Relaxed point defects in MgBeS2 (Pna21)

Each is one defect in a periodic cell, named by the atoms that it adds and removes. Nearby atoms may have rearranged, and its site needn't be the most stable one. Unless it was free, the lattice is the bulk crystal's, which may come from another functional.

P in place of one S atom (Be16Mg16PS31, charge +1), relaxed in r2SCAN:
64
Lattice="-6.3837 -7.5455 6.0437 6.3837 -7.5455 6.0437 -6.3837 7.5455 6.0437" pbc="T T T"
S -1.822 -0.376 2.212
S 0.733 -2.743 2.411
Be -0.114 -1.068 3.201
S -3.572 -3.002 5.157
S -0.286 -0.834 5.229
S -3.881 -6.429 5.445
S 2.507 -6.404 5.416
S -3.859 1.1 5.43
S -0.699 -4.902 5.498
Be -5.957 -6.601 5.921
Be 3.67 -4.696 6.004
Mg -2.593 -0.907 6.002
Be -2.724 2.814 6.043
Mg -5.8 4.669 5.986
Be 0.47 -6.608 6.067
Be -2.754 -4.756 6.093
Mg -5.853 -2.865 6.06
Mg 0.627 -2.928 6.063
Be -5.926 0.944 6.052
P -6.359 -6.771 8.046
S 3.533 -4.431 8.113
S -2.854 2.958 8.146
S 0.413 -6.791 8.192
S -2.958 -4.639 8.207
S -6.051 0.788 8.17
S 0.654 -10.196 8.441
S -2.535 -1.151 8.438
S -2.527 -8.666 8.457
S 0.631 -2.706 8.473
S -5.724 -2.623 8.493
S -8.921 -1.091 8.47
Mg -0.648 -4.739 9.029
Be -0.47 -0.985 9.009
Mg -3.79 0.888 9.015
Be -3.616 -10.408 9.059
Be -0.486 -8.468 9.107
Mg -3.905 -6.744 9.084
Mg 2.656 -6.451 9.05
Mg -7.032 -4.582 9.098
Be -3.68 -2.839 9.089
Be -6.871 -0.924 9.086
Mg -6.951 2.835 9.11
Be 2.401 -10.815 9.238
S -0.29 -0.809 11.087
S -3.532 -10.524 11.165
S -0.36 -8.331 11.204
S -9.921 -3.005 11.181
S -3.523 -2.954 11.224
S -6.751 -0.77 11.205
S -0.682 -12.417 11.395
S -3.864 -6.415 11.497
S -7.05 -4.897 11.516
S -0.682 -4.9 11.486
Mg -2.53 -0.836 11.908
Mg -5.802 -2.85 12.022
Mg -2.619 -8.453 12.075
Be -5.893 -6.595 12.116
Be -2.723 -4.711 12.07
Mg -9.013 -0.921 12.053
S -6.019 -6.78 14.204
S -2.819 -4.529 14.227
Mg -7.001 -4.714 15.014
Be -3.697 -10.327 15.11
Mg -3.774 -6.645 15.089

P in place of one S atom (Be16Mg16PS31, charge +3), loosely relaxed in r2SCAN:
64
Lattice="-6.3837 -7.5455 6.0437 6.3837 -7.5455 6.0437 -6.3837 7.5455 6.0437" pbc="T T T"
S 0.669 -2.669 2.448
S -2.587 -1.105 2.491
Be -0.499 -1.017 3.045
S -0.404 -0.786 5.145
S -3.893 -6.431 5.394
S -0.721 -4.856 5.423
S -3.899 1.132 5.415
S 2.475 -6.398 5.515
Be -5.915 -6.627 6.027
S -3.789 -3.004 6.025
Mg 0.576 -2.842 6.004
Be -5.923 0.992 6.039
Be -2.744 2.828 5.985
Be 0.433 -6.543 6.07
Be -2.684 -4.923 6.097
Be 3.63 -4.69 6.051
Mg -2.599 -0.771 6.148
Mg -5.774 4.692 6.065
P -4.469 -3.525 8.015
S -6.075 -6.883 8.125
S -2.886 2.983 8.105
S 0.293 -6.701 8.17
S -2.85 -4.901 8.242
S 3.607 -4.499 8.16
S -6.008 0.744 8.176
S -2.516 -8.738 8.415
S 0.682 -2.635 8.444
Be 2.683 -10.316 8.481
S -8.928 -1.096 8.463
S 0.622 -10.228 8.55
S -2.399 -0.907 8.587
Mg -6.896 -4.792 8.915
Mg 2.58 -6.555 9.017
Mg -6.94 2.874 9.021
Be -3.658 -10.405 9.065
Be -0.561 -8.366 9.073
Mg -3.907 -6.931 9.14
Mg -0.502 -4.618 9.136
Be -0.351 -0.901 9.107
Mg -3.8 1.018 9.148
Be -7.179 -0.494 9.238
Be -3.429 -2.387 9.395
Mg 0.39 -10.432 11.113
S -3.549 -10.53 11.175
S -0.436 -8.224 11.172
S -9.94 -2.998 11.167
S -6.764 -0.756 11.2
S -0.306 -0.805 11.2
S -3.565 -2.904 11.34
S -0.732 -12.51 11.419
S -7.053 -4.877 11.388
S -3.877 -6.42 11.496
S -0.68 -4.851 11.534
Be -5.923 -6.59 12.039
Mg -9.061 -0.925 12.041
Mg -2.66 -8.46 12.073
Be -2.712 -4.747 12.089
Mg -5.906 -2.867 12.064
Mg -2.54 -0.795 12.119
S -5.995 -6.768 14.146
S -2.827 -4.555 14.214
Mg -7.07 -4.838 15.001
Be -3.674 -10.376 15.131
Mg -3.812 -6.605 15.057

P in place of one S atom (Be16Mg16PS31, charge +2, atomic moments summing to 0.5 μB), loosely relaxed in r2SCAN:
64
Lattice="-6.3837 -7.5455 6.0437 6.3837 -7.5455 6.0437 -6.3837 7.5455 6.0437" pbc="T T T"
S -1.825 -0.408 2.194
S 0.729 -2.713 2.405
Be -0.2 -1.147 3.293
S -3.57 -2.997 5.15
S -0.316 -0.848 5.277
S 2.496 -6.397 5.411
S -3.861 1.091 5.428
S -3.903 -6.426 5.475
S -0.71 -4.907 5.484
Be -5.987 -6.525 5.812
Be 3.65 -4.693 5.979
Mg -5.847 -2.835 6.029
Mg -2.625 -0.914 6.043
Be -5.933 0.948 6.046
Be -2.73 2.803 6.033
Mg -5.789 4.653 5.97
Be 0.457 -6.607 6.056
Be -2.754 -4.743 6.085
Mg 0.619 -2.951 6.08
P -6.403 -6.904 7.968
S 3.547 -4.458 8.098
S -2.858 2.97 8.131
S 0.391 -6.788 8.179
S -2.95 -4.618 8.199
S -6.049 0.788 8.16
S 0.653 -10.19 8.437
S -2.529 -8.671 8.444
S 0.644 -2.706 8.488
S -5.705 -2.612 8.464
S -8.916 -1.098 8.477
S -2.529 -1.139 8.479
Mg -0.646 -4.73 9.036
Be -0.456 -0.977 9.01
Mg -3.795 0.909 9.01
Be -3.616 -10.401 9.062
Be -0.49 -8.467 9.102
Mg -3.787 -6.714 9.114
Mg 2.604 -6.437 9.06
Mg -7.077 -4.447 9.135
Be -3.672 -2.837 9.099
Be -6.87 -0.915 9.083
Mg -6.952 2.832 9.098
Be 2.396 -10.816 9.234
S -0.293 -0.801 11.109
S -3.55 -10.52 11.163
S -0.372 -8.317 11.194
S -9.909 -3.015 11.172
S -3.541 -2.983 11.223
S -6.748 -0.776 11.196
S -0.703 -12.378 11.378
S -3.867 -6.43 11.508
S -7.043 -4.926 11.49
S -0.689 -4.898 11.488
Mg -2.575 -0.848 11.813
Mg -5.811 -2.853 12.032
Mg -9.009 -0.928 12.043
Mg -2.618 -8.467 12.085
Be -5.883 -6.609 12.13
Be -2.726 -4.722 12.085
S -6.015 -6.772 14.216
S -2.823 -4.534 14.233
Mg -7.006 -4.699 14.992
Be -3.686 -10.329 15.111
Mg -3.767 -6.649 15.1

P in place of one S atom (Be40Mg40PS79, charge -1), relaxed in r2SCAN:
160
Lattice="0 15.091 0 6.3837 7.5455 -12.0873 -12.7675 7.5455 -6.0437" pbc="T T T"
S -6.046 15.853 -16.025
S -2.788 18.076 -16.023
S -6.062 23.454 -16.028
S -2.841 25.614 -16.02
S -2.531 13.983 -15.726
S -2.477 21.531 -15.709
S -5.716 27.519 -15.725
P -5.704 19.988 -15.624
Mg -3.787 16.038 -15.163
Mg -6.964 17.965 -15.151
Mg -3.803 23.512 -15.165
Be -3.659 12.262 -15.126
Be -6.852 14.137 -15.125
Be -0.475 14.137 -15.127
Mg -0.561 17.939 -15.145
Be -3.666 19.815 -15.11
Be -6.848 21.676 -15.111
Be -0.452 21.702 -15.123
Mg -6.969 25.502 -15.139
Mg -0.587 25.482 -15.148
S -3.542 12.099 -13
S 2.84 12.099 -13.007
S -6.74 14.303 -13
S -0.35 14.303 -13.003
S -3.453 19.64 -12.971
S 2.838 19.641 -12.997
S -6.781 21.933 -12.972
S -0.335 21.866 -12.998
S -0.663 10.203 -12.702
S -3.862 16.209 -12.705
S 2.54 16.19 -12.703
S -7.083 17.707 -12.68
S -0.642 17.732 -12.699
S 2.529 23.748 -12.709
S -3.865 23.756 -12.709
S -7.058 25.325 -12.692
Mg -5.799 19.786 -12.387
Be -2.723 10.365 -12.104
Be 3.67 10.367 -12.101
Mg -5.8 12.243 -12.12
Mg 0.588 12.232 -12.123
Mg -8.999 14.175 -12.127
Mg -2.612 14.183 -12.137
Mg 3.802 14.159 -12.1
Be -5.923 16.035 -12.091
Be 0.487 16.028 -12.1
Be -9.114 17.902 -12.088
Be -2.7 17.908 -12.085
Be 3.665 17.91 -12.1
Mg 0.575 19.78 -12.134
Mg -9.013 21.723 -12.119
Mg -2.603 21.732 -12.131
Mg 3.773 21.721 -12.127
Be -5.925 23.611 -12.083
Be 0.482 23.587 -12.097
Be -9.115 25.467 -12.097
S 0.355 8.321 -9.976
S -9.23 10.533 -9.979
S -2.839 10.537 -9.977
S 3.518 10.533 -9.986
S -6.031 15.864 -9.967
S 0.349 15.866 -9.979
S -9.237 18.076 -9.967
S -2.836 18.078 -9.969
S 3.537 18.089 -9.978
S -6.036 23.429 -9.966
S -5.721 19.986 -9.8
S 3.853 6.431 -9.684
S -5.719 12.434 -9.675
S 0.653 12.429 -9.678
S -8.91 13.972 -9.685
S -2.53 13.974 -9.687
S 3.823 13.993 -9.666
S 0.659 19.978 -9.686
S -8.918 21.519 -9.677
S -2.53 21.522 -9.685
Mg -6.948 17.98 -9.162
Mg -3.777 8.459 -9.114
Mg 2.615 8.468 -9.103
Mg -6.974 10.408 -9.103
Mg -0.58 10.396 -9.108
Be -10.052 12.262 -9.072
Be -3.665 12.265 -9.075
Be 2.722 12.271 -9.081
Be -6.861 14.142 -9.064
Be -0.476 14.139 -9.078
Mg -10.155 15.996 -9.089
Mg -3.774 16.004 -9.109
Mg 2.606 16.01 -9.102
Mg -0.579 17.943 -9.112
Be -10.051 19.809 -9.071
Be -3.699 19.815 -9.115
Be 2.714 19.817 -9.082
Be -6.845 21.667 -9.109
Be -0.482 21.687 -9.082
Mg -10.161 23.549 -9.099
S 2.825 4.558 -6.961
S -0.369 6.764 -6.962
S -9.946 12.081 -6.966
S -3.555 12.096 -6.953
S 2.835 12.092 -6.952
S -0.359 14.311 -6.955
S -9.936 19.638 -6.95
S -3.573 19.635 -6.979
S -6.738 21.846 -6.971
S -6.764 14.305 -6.944
S 2.509 8.65 -6.659
S -10.248 8.653 -6.659
S -3.857 8.657 -6.668
S -7.049 10.198 -6.665
S -0.671 10.203 -6.661
S -10.246 16.193 -6.652
S -3.861 16.195 -6.667
S 2.51 16.215 -6.659
S -7.056 17.743 -6.693
S -0.676 17.75 -6.67
Mg 0.57 4.69 -6.09
Mg -2.63 6.614 -6.101
Be -12.311 8.495 -6.053
Be -5.913 8.488 -6.065
Be 0.462 8.488 -6.054
Be -2.725 10.366 -6.055
Mg -5.818 12.234 -6.076
Mg 0.581 12.232 -6.085
Mg -2.617 14.171 -6.082
Be -12.308 16.03 -6.051
Be -5.921 16.038 -6.066
Be 0.463 16.044 -6.052
Be -9.108 17.902 -6.057
Be -2.734 17.914 -6.07
Mg -12.192 19.772 -6.078
Mg -5.823 19.768 -6.092
Mg -8.997 21.719 -6.086
Be -9.109 10.369 -6.047
Mg -12.193 12.218 -5.966
Mg -9.032 14.141 -6.05
S -6.015 8.311 -3.94
S 0.355 8.323 -3.936
S -2.836 10.533 -3.934
S -6.006 15.882 -3.942
S 0.347 15.872 -3.933
S -2.837 18.09 -3.948
S 0.667 4.889 -3.653
S -2.529 6.425 -3.657
S -5.726 4.877 -3.648
S -5.703 12.434 -3.634
S 0.663 12.431 -3.643
S -2.524 13.974 -3.64
Mg -0.579 2.869 -3.059
Mg -3.763 8.45 -3.058
Mg -0.576 10.398 -3.063
Mg -3.757 16.016 -3.063
Be -3.668 4.722 -3.039
Be -0.474 6.592 -3.033
Be -3.658 12.264 -3.031
Be -0.472 14.14 -3.033
S -0.345 6.752 -0.925
S -0.355 14.299 -0.916
S -0.676 2.644 -0.639
S -0.67 10.205 -0.627

P in place of one S atom (Be40Mg40PS79, atomic moments summing to 0.5 μB), relaxed in r2SCAN:
160
Lattice="0 15.091 0 6.3837 7.5455 -12.0873 -12.7675 7.5455 -6.0437" pbc="T T T"
S -6.02 15.855 -16.026
S -2.798 18.09 -16.003
S -6.034 23.414 -15.998
S -2.841 25.625 -16.003
S -2.529 13.981 -15.716
P -5.662 20.088 -15.661
S -2.464 21.552 -15.719
S -5.718 27.518 -15.715
Mg -7.009 17.924 -15.241
Be -3.663 12.269 -15.108
Be -6.857 14.137 -15.114
Be -0.474 14.144 -15.11
Mg -3.761 16.027 -15.144
Mg -0.553 17.948 -15.134
Be -3.59 19.857 -15.112
Be -0.433 21.7 -15.108
Mg -3.774 23.54 -15.13
Mg -6.964 25.494 -15.128
Mg -0.579 25.49 -15.137
Be -6.912 21.716 -15.026
S -3.547 12.1 -12.987
S 2.831 12.1 -12.991
S -6.739 14.324 -12.997
S -0.359 14.312 -12.989
S 2.843 19.637 -12.987
S -3.538 19.652 -12.981
S -0.348 21.857 -12.986
S -6.78 21.893 -12.926
S -7.045 17.777 -12.76
S -0.672 10.201 -12.694
S -3.853 16.214 -12.7
S 2.525 16.197 -12.686
S -0.66 17.755 -12.692
S -3.868 23.749 -12.686
S 2.514 23.738 -12.698
S -7.052 25.312 -12.684
Be -2.727 10.368 -12.087
Be 3.633 10.359 -12.102
Mg -5.805 12.25 -12.116
Mg 0.571 12.235 -12.116
Mg -8.995 14.181 -12.114
Mg -2.617 14.18 -12.117
Mg 3.774 14.168 -12.091
Be 0.468 16.041 -12.086
Be -5.912 16.063 -12.115
Be -9.1 17.925 -12.106
Be -2.716 17.922 -12.086
Be 3.663 17.906 -12.084
Mg -5.807 19.804 -12.127
Mg 0.585 19.781 -12.114
Mg -9.038 21.727 -12.093
Mg -2.607 21.728 -12.111
Mg 3.774 21.715 -12.12
Be -5.923 23.608 -12.062
Be 0.466 23.584 -12.086
Be -9.107 25.47 -12.083
S 0.343 8.326 -9.966
S -9.219 10.54 -9.962
S -2.844 10.541 -9.965
S 3.494 10.543 -9.984
S -6.04 15.889 -9.987
S 0.336 15.877 -9.966
S -9.209 18.09 -9.979
S -2.843 18.093 -9.967
S 3.548 18.087 -9.963
S -6.029 23.43 -9.947
S 3.857 6.434 -9.675
S -5.718 12.443 -9.674
S 0.646 12.439 -9.671
S -8.91 13.977 -9.669
S -2.537 13.982 -9.672
S -5.722 19.987 -9.677
S 0.665 19.979 -9.67
S -8.917 21.527 -9.655
S -2.528 21.526 -9.668
S 3.82 14.001 -9.647
Mg -3.77 8.466 -9.086
Mg 2.597 8.455 -9.092
Mg -6.962 10.416 -9.086
Mg -0.586 10.404 -9.092
Be -10.044 12.265 -9.061
Be -3.666 12.271 -9.065
Be 2.696 12.287 -9.063
Be -0.485 14.148 -9.066
Be -6.855 14.154 -9.073
Mg -10.145 16.013 -9.094
Mg -3.782 16.014 -9.105
Mg 2.587 16.024 -9.084
Mg -6.96 17.958 -9.088
Mg -0.588 17.954 -9.091
Be -10.046 19.811 -9.064
Be -3.671 19.82 -9.067
Be 2.72 19.817 -9.065
Be -6.858 21.695 -9.061
Be -0.474 21.688 -9.063
Mg -10.156 23.56 -9.086
S 2.838 4.561 -6.944
S -0.355 6.766 -6.942
S -9.931 12.091 -6.937
S -3.546 12.097 -6.943
S 2.82 12.102 -6.945
S -6.736 14.317 -6.95
S -0.36 14.315 -6.945
S -9.931 19.635 -6.943
S -3.556 19.648 -6.946
S -6.742 21.859 -6.939
S 2.526 8.664 -6.65
S -3.859 16.209 -6.66
S -10.242 8.66 -6.645
S -3.857 8.657 -6.645
S -7.043 10.207 -6.647
S -0.67 10.2 -6.648
S -10.245 16.199 -6.647
S 2.513 16.222 -6.642
S -7.053 17.75 -6.646
S -0.672 17.754 -6.645
Mg 0.58 4.691 -6.07
Mg -2.613 6.628 -6.069
Be -12.297 8.467 -6.057
Mg -12.213 12.135 -6.109
Mg -5.804 12.241 -6.069
Mg 0.565 12.233 -6.071
Mg -8.995 14.173 -6.072
Mg -2.618 14.178 -6.075
Mg -12.188 19.756 -6.069
Mg -5.811 19.782 -6.068
Mg -9.002 21.716 -6.073
Be -5.911 8.496 -6.04
Be 0.47 8.493 -6.038
Be -9.094 10.368 -6.032
Be -2.723 10.366 -6.04
Be -12.297 16.019 -6.036
Be -5.908 16.043 -6.046
Be 0.463 16.044 -6.041
Be -9.107 17.909 -6.037
Be -2.729 17.92 -6.05
S -6.018 8.321 -3.92
S 0.36 8.316 -3.913
S -2.832 10.535 -3.919
S -6.005 15.881 -3.925
S 0.357 15.861 -3.921
S -2.845 18.09 -3.93
S -5.722 4.887 -3.626
S 0.667 4.878 -3.621
S -2.521 6.431 -3.625
S -5.697 12.438 -3.627
S 0.667 12.421 -3.628
S -2.519 13.975 -3.63
Mg -0.588 2.847 -3.078
Mg -3.756 16.01 -3.052
Be -3.667 4.728 -3.024
Be -0.468 6.586 -3.009
Mg -3.764 8.458 -3.042
Mg -0.576 10.392 -3.045
Be -3.652 12.265 -3.02
Be -0.468 14.13 -3.024
S -0.346 6.731 -0.878
S -0.349 14.284 -0.904
S -0.705 2.599 -0.639
S -0.668 10.183 -0.602
